Relaxed structures: amorphous As40Se45S15

A learned potential made each cell by melting and quenching, and set its density. DFT then relaxed only the atoms.

A cell of the glass (32 As, 12 S and 36 Se atoms), relaxed in r2SCAN-D3:
80
Lattice="13.3372 0 0 0 13.3372 0 0 0 13.3372" pbc="T T T"
As 1.586 4.171 0.557
Se 3.796 5.143 0.68
Se 1.608 8.845 0.696
Se 9.098 12.402 0.699
As 7.131 0.372 0.964
Se 10.068 2.874 1.303
Se 11.48 9.614 1.541
Se 0.122 5.844 1.63
Se 6.954 4.209 1.709
S 2.617 11.864 1.831
S 4.07 1.906 1.856
As 7.246 7.309 2.131
Se 9.49 6.477 2.423
Se 7.975 9.618 2.518
As 4.72 3.933 2.642
As 0.297 9.362 2.619
As 8.076 2.286 2.69
Se 6.19 12.386 2.652
S 0.847 11.615 2.821
Se 12.812 1.532 3.161
As 10.099 8.671 3.28
As 4.617 0.648 3.692
As 0.262 5.174 3.944
As 11.35 3.198 4.197
S 9.33 2.198 4.548
Se 6.13 2.112 4.71
Se 11.85 6.69 4.7
Se 11.643 11.541 4.727
Se 2.316 2.889 5.011
Se 1.902 6.607 5.114
S 5.843 10.247 5.087
As 5.491 8.04 5.224
As 0.473 1.309 5.334
As 7.607 5.196 6.075
Se 7.742 7.601 6.069
As 0.122 7.906 6.076
S 12.193 2.637 6.236
Se 2.889 11.888 6.38
As 10.96 10.29 6.659
As 12.525 12.169 6.876
Se 9.802 4.881 7.043
Se 4.249 5.132 7.063
As 4.871 10.627 7.15
As 3.421 2.834 7.166
Se 4.084 8.368 7.229
Se 8.929 11.293 7.482
Se 8.514 1.33 7.637
As 1.196 10.851 7.685
Se 6.326 4.866 8.113
Se 13.151 6.759 8.199
Se 1.466 3.308 8.538
As 9.117 3.34 8.811
As 9.923 13.077 8.76
S 4.723 0.189 9.11
As 11.822 8.499 9.242
S 1.132 12.325 9.432
Se 11.338 2.719 9.565
As 8.453 6.89 9.835
Se 7.373 9.086 9.811
S 5.757 1.732 9.944
Se 3.883 10.25 10.095
As 5.622 11.894 10.41
As 2.771 3.846 10.508
As 12.77 11.38 10.648
As 5.276 8.329 10.735
S 0.106 9.212 10.655
S 8.781 12.631 10.68
Se 10.578 7.356 10.937
S 2.668 1.871 11.626
Se 11.082 3.672 11.683
Se 1.079 5.108 11.713
Se 7.405 6.023 11.818
As 4.877 1.913 12.06
As 10.181 0.201 12.221
As 9.16 2.469 12.495
Se 4.997 12.887 12.586
Se 0.029 12.093 12.84
Se 5.553 9.143 12.999
As 2.172 10.989 13.131
As 7.736 8.062 13.178

A cell of the glass (32 As, 12 S and 36 Se atoms), relaxed in r2SCAN-D3:
80
Lattice="13.3372 0 0 0 13.3372 0 0 0 13.3372" pbc="T T T"
Se 9.971 8.608 0.055
Se 7.231 5.931 0.204
As 0.593 11.883 0.154
Se 11.514 11.964 0.257
Se 4.409 4.037 0.406
As 0.348 7.87 0.518
S 7.476 11.152 0.506
As 2.002 4.337 0.573
As 9.569 6.332 0.69
As 10.526 1.334 1.208
Se 4.203 10.224 1.217
S 12.739 1.872 1.529
As 12.116 4.031 1.541
S 9.95 3.494 1.783
As 8.861 9.918 1.792
As 4.012 1.184 2.121
Se 6.403 0.922 2.271
Se 1.446 8.867 2.62
Se 7.146 8.416 2.701
As 3.643 7.563 2.868
As 11.819 6.893 3.209
As 5.608 10.25 3.207
Se 10.019 0.165 3.319
Se 3.161 12.561 3.28
Se 12.612 4.731 3.837
Se 3.208 5.504 4.01
Se 12.012 10.231 4.12
As 8.832 1.926 4.389
As 0.053 8.298 4.547
S 4.32 8.878 4.546
As 6.632 0.793 4.647
Se 9.92 7.088 4.629
S 8.8 10.835 4.907
As 2.793 0.6 5.232
S 5.781 2.849 5.162
As 10.318 9.343 5.64
Se 0.547 0.126 5.77
As 2.17 5.989 6.139
Se 1.266 3.667 6.244
As 7.116 10.235 6.355
Se 9.498 1.781 6.721
As 0.93 11.237 6.666
As 4.043 12.274 6.738
As 8.434 3.935 7.027
S 8.002 8.316 7.181
As 4.89 2.629 7.252
S 4.019 5.883 7.392
As 11.65 5.015 7.642
Se 11.877 7.442 7.741
Se 12.154 11.083 7.844
Se 5.502 0.413 7.965
Se 7.774 11.419 8.385
Se 2.402 11.922 8.439
Se 1.342 3.096 8.474
Se 6.644 3.572 8.62
S 9.685 4.781 8.767
S 1.974 8.083 8.893
As 9.054 9.432 8.92
As 2.976 6.118 9.437
Se 13.115 4.592 9.505
As 13.224 7.752 9.734
As 5.627 8.869 9.679
Se 12.81 10.153 9.913
As 8.995 1.588 10.402
Se 4.906 6.803 10.695
Se 7.777 8.439 10.682
Se 11.308 1.779 11.197
Se 8.783 12.698 11.194
As 11.424 12.75 11.245
Se 4.929 10.561 11.254
As 8.061 4.896 11.515
Se 0.779 13.082 11.535
As 3.909 2.431 12
S 1.718 3.126 12.019
S 10.238 5.501 12.026
Se 7.813 2.615 12.276
Se 1.062 9.603 12.413
Se 2.26 6.614 13.116
As 6.031 9.525 13.123
Se 3.956 0.319 13.229

A cell of the glass (32 As, 12 S and 36 Se atoms), relaxed in r2SCAN-D3:
80
Lattice="13.3372 0 0 0 13.3372 0 0 0 13.3372" pbc="T T T"
As 1.303 11.549 0.076
Se 9.616 9.619 0.249
As 1.659 7.8 0.421
Se 3.389 1.425 0.949
As 6.678 3.808 0.865
As 7.372 10.073 0.947
Se 13.039 13.167 0.944
S 9.692 6.089 1.052
S 12.302 4.307 1.349
Se 4.976 13.102 1.315
Se 3.869 7.692 1.537
Se 0.537 9.693 1.457
As 7.525 6.044 1.724
Se 8.042 11.964 2.309
As 12.381 6.178 2.574
Se 6.651 2.36 2.772
As 0.407 3.368 2.829
As 9.997 10.838 3.191
Se 10.238 1.951 3.258
S 1.038 5.436 3.433
As 2.816 8.405 3.562
Se 4.34 10.236 3.629
Se 9.169 8.685 3.912
As 8.441 3.323 4.025
Se 1.952 13.104 3.971
As 11.882 3.153 4.646
Se 11.094 5.374 4.552
As 13.157 12.399 4.857
S 3.84 6.907 5.016
S 0.186 10.156 5.046
As 3.353 11.645 5.303
Se 5.434 12.832 5.276
Se 9.806 11.725 5.458
Se 2.585 3.222 5.651
Se 7.956 2.131 6.117
As 5.575 2.441 6.119
As 9.229 9.521 6.203
As 0.635 3.957 6.43
Se 6.784 9.639 6.448
Se 0.837 6.934 6.672
S 3.031 7.667 6.698
S 13.311 12.59 7.139
As 0.649 10.444 7.259
S 5.287 4.244 7.519
As 5.489 0.389 7.562
Se 3.166 0.175 8.149
As 7.279 4.803 8.339
Se 12.061 9.413 8.317
Se 0.332 2.745 8.479
As 5.984 6.951 8.505
Se 9.475 13.107 8.612
As 6.854 10.089 8.775
As 2.631 2.43 8.917
As 0.096 7.513 8.948
Se 11.703 5.894 9.022
Se 9.284 10.909 9.149
Se 4.419 10.115 9.302
S 7.486 8.161 9.744
Se 10.406 2.621 10.212
Se 4.349 6.419 10.164
S 6.963 3.774 10.323
As 8.9 0.848 10.764
As 2.093 1.454 11.143
As 4.551 8.595 11.207
As 8.951 4.255 11.3
As 12.199 5.427 11.411
Se 13.335 11.353 11.391
S 5.588 0.784 11.466
Se 1.277 5.075 11.492
Se 2.174 8.886 11.624
As 12.335 0.146 11.98
As 4.159 2.353 12.111
Se 6.861 11.146 12.162
S 0.993 3.044 12.347
Se 12.12 7.596 12.291
Se 10.07 12.847 12.344
As 4.719 12.226 12.413
As 9.349 7.414 12.575
Se 6.82 6.874 12.95
Se 8.662 2.875 13.238

A cell of the glass (32 As, 12 S and 36 Se atoms), relaxed in r2SCAN-D3:
80
Lattice="13.3372 0 0 0 13.3372 0 0 0 13.3372" pbc="T T T"
As 6.203 2.231 0.373
S 11.13 0.457 0.452
Se 8.448 2.66 1.026
S 12.806 8.525 1.184
Se 2.939 6.662 1.293
Se 5.456 0.219 1.572
As 7.651 6.344 1.595
As 12.754 6.342 1.578
As 9.581 7.968 1.618
As 10.388 11.978 1.624
S 5.277 3.801 1.793
Se 1.495 1.033 1.947
Se 2.917 10.101 1.865
S 10.661 6.199 2.511
As 1.574 3.197 2.807
Se 12.475 11.947 2.825
As 7.645 10.851 2.897
Se 6.21 7.446 3.17
As 3.034 8.111 3.223
Se 8.887 12.863 3.348
As 6.68 3.773 3.54
Se 9.302 9.256 3.673
S 13.167 2.828 4.131
Se 0.821 8.148 4.32
S 3.617 5.407 4.617
Se 4.307 11.685 4.627
As 3.379 3.186 4.786
As 5.892 5.769 4.821
Se 6.349 10.558 4.937
Se 5.557 2.263 5.066
As 11.895 11.245 5.071
As 0.447 4.169 5.899
S 11.319 6.596 5.941
Se 0.789 11.72 5.885
As 10.385 4.55 6.095
Se 11.07 13.299 6.09
As 1.53 7.34 6.521
Se 3.435 8.822 6.664
Se 4.166 12.947 6.657
Se 2.192 2.707 6.79
Se 12.107 3.396 7.43
Se 6.884 8.063 7.382
As 13.074 13.299 7.427
S 8.811 4.916 7.683
Se 7.776 12.593 7.72
Se 13.332 8.686 7.831
As 5.595 11.526 8.001
Se 4.273 5.532 8.212
As 11.502 7.156 8.164
Se 10.013 9.046 8.294
As 4.762 7.88 8.471
Se 9.675 1.646 9.035
As 6.239 2.912 9.053
Se 12.153 11.941 9.239
As 8.205 7.923 9.42
As 7.33 0.633 9.631
As 9.532 3.925 9.642
Se 5.121 12.782 9.958
As 0.967 11.239 10.104
S 1.961 13.288 10.196
Se 4.174 2.764 10.278
Se 7.304 9.869 10.518
S 7.455 4.026 10.575
As 4.161 5.221 10.597
S 0.371 2.866 10.787
Se 1.851 5.945 10.854
Se 4.156 9.115 11.726
As 0.718 0.852 11.841
Se 7.857 13.321 11.936
S 10.425 9.5 12.032
As 12.396 8.86 12.142
As 0.93 4.339 12.403
Se 0.462 11.025 12.432
As 9.605 1.53 12.541
Se 12.145 5.389 12.718
Se 6.806 6.782 12.731
As 6.367 9.15 12.66
Se 4.032 12.949 13.147
As 2.689 1.603 13.26
As 2.369 8.675 13.32

A cell of the glass (32 As, 12 S and 36 Se atoms), relaxed in r2SCAN-D3:
80
Lattice="13.3372 0 0 0 13.3372 0 0 0 13.3372" pbc="T T T"
Se 3.456 1.7 0.037
S 12.98 0.207 0.058
As 5.278 0.11 0.221
Se 3.017 5.145 0.224
As 0.209 11.376 0.291
Se 9.448 5.715 0.432
Se 8.783 12.418 0.607
As 11.654 4.832 0.841
Se 7.77 9.105 1.127
Se 7.253 2.578 1.276
As 9.245 1.184 1.654
As 0.282 0.91 2.067
S 12.515 6.509 2.151
As 12.07 10.897 2.359
Se 2.27 12.914 2.386
As 8.18 10.829 2.717
As 7.762 7.539 3.047
Se 5.902 11.359 3.233
S 12.076 12.962 3.251
S 0.36 9.91 3.609
Se 10.997 6.776 3.688
Se 5.416 7.457 3.723
Se 2.483 3.285 3.986
S 12.405 3.454 4.043
Se 9.047 3.684 4.132
Se 5.516 1.64 4.152
S 8.598 9.151 4.382
As 1.254 11.827 4.431
S 8.505 13.333 4.55
As 6.33 12.892 5.051
As 10.974 4.761 5.172
As 3.417 1.52 5.31
S 3.204 11.024 5.252
As 0.724 3.423 5.609
As 8.645 1.959 5.798
Se 0.692 5.793 5.987
As 5.942 7.979 6.017
Se 8.07 6.816 6.314
Se 10.884 1.648 6.635
Se 0.279 12.036 6.933
As 6.849 4.852 7.122
Se 1.881 8.643 7.069
Se 4.825 6.175 7.222
Se 3.771 2.818 7.344
Se 11.533 8.146 7.317
As 2.364 11.03 7.418
Se 8.511 9.966 7.552
As 10.063 0.094 8.323
As 0.906 5.702 8.388
As 0.201 8.107 8.677
Se 3.619 0.954 8.756
S 12.251 4.7 8.756
As 7.225 11.567 8.852
As 10.341 9.394 9.004
As 1.23 1.046 9.21
Se 7.785 4.902 9.322
Se 8.546 1.631 9.37
Se 5.32 10.278 9.622
As 7.296 7.215 9.907
As 12.73 11.472 9.939
Se 11.661 0.325 10.085
Se 1.574 12.366 10.531
S 4.327 4.301 10.572
S 8.591 11.494 10.612
Se 9.483 7.863 10.665
As 12.304 3.729 10.782
Se 3.319 7.868 10.882
Se 1.145 2.739 11.009
As 2.541 5.563 11.225
Se 5.998 0.711 11.324
As 8.337 0.257 11.448
As 5.845 10.292 11.985
Se 11.976 10.478 12.04
S 6.654 6.767 12.055
Se 12.794 5.657 12.197
As 4.897 8.08 12.649
As 4.743 3.683 12.717
As 8.452 3.736 12.83
Se 10.289 2.151 12.992
Se 3.999 11.421 13.008

A cell of the glass (32 As, 12 S and 36 Se atoms), relaxed in r2SCAN-D3:
80
Lattice="13.3372 0 0 0 13.3372 0 0 0 13.3372" pbc="T T T"
Se 1.357 1.314 0.389
Se 8.698 12.887 0.361
Se 3.117 4.434 0.602
Se 3.908 11.957 0.627
Se 10.66 2.547 0.788
Se 6.933 9.532 0.833
As 7.711 7.295 1.338
As 11.551 7.838 1.399
Se 12.343 12.762 1.456
As 3.305 0.712 1.691
Se 7.177 3.859 1.651
As 10.24 11.551 1.671
Se 12.972 5.917 1.857
Se 0.959 9.886 2.226
As 9.515 4.005 2.385
Se 9.629 7.574 2.828
Se 6.252 0.442 2.947
As 5.765 9.566 2.947
S 12.374 9.252 3.019
Se 6.286 7.214 3.27
S 2.235 13.082 3.427
As 6.633 2.764 3.73
Se 2.54 8.854 3.759
As 12.3 13.225 3.812
Se 10.005 12.499 3.889
Se 12.283 2.392 3.989
Se 8.972 2.625 4.281
As 1.169 7.008 4.435
Se 7.481 10.445 4.403
Se 2.844 5.285 4.632
As 6.8 12.656 5.039
As 3.475 0.729 5.091
Se 4.61 12.128 5.931
Se 4.569 8.063 6.285
As 0.535 9.936 6.278
As 11.918 2.123 6.367
As 4.394 5.663 6.416
Se 0.687 7.608 6.747
Se 1.803 0.524 6.827
As 0.912 2.767 6.801
S 7.078 1.891 7.049
Se 11.202 4.281 7.141
Se 11.562 9.915 7.075
As 11.227 12.282 7.066
Se 8.071 8.52 7.486
S 9.049 12.265 7.767
S 1.774 10.797 8.046
S 2.882 5.333 8.083
As 8.934 1.16 8.21
As 5.91 8.01 8.334
As 5.787 2.1 8.907
As 9.22 6.998 9.046
S 12.351 12.965 8.981
S 0.643 2.809 9.065
As 2.819 9.083 9.181
Se 5.021 10.101 9.182
Se 6.203 4.464 9.309
As 12.218 4.191 9.359
As 12.957 11.044 9.938
As 3.937 4.765 10.017
S 10.692 8.445 9.99
Se 7.542 1.069 10.214
Se 2.927 13.008 10.332
Se 11.184 2.417 10.697
Se 7.774 7.101 10.945
S 8.096 10.567 10.94
Se 4.26 6.827 11.217
S 2.168 9.584 11.325
As 9.505 12.25 11.503
As 1.393 11.695 11.6
S 0.803 6.178 11.678
As 9.341 8.868 11.75
As 4.804 12.878 11.917
Se 11.456 10.924 12.081
As 9.675 3.604 12.196
As 2.621 2.744 12.275
Se 10.837 5.712 12.255
Se 4.916 1.897 12.464
As 2.601 6.579 12.971
As 12.919 4.793 13.065
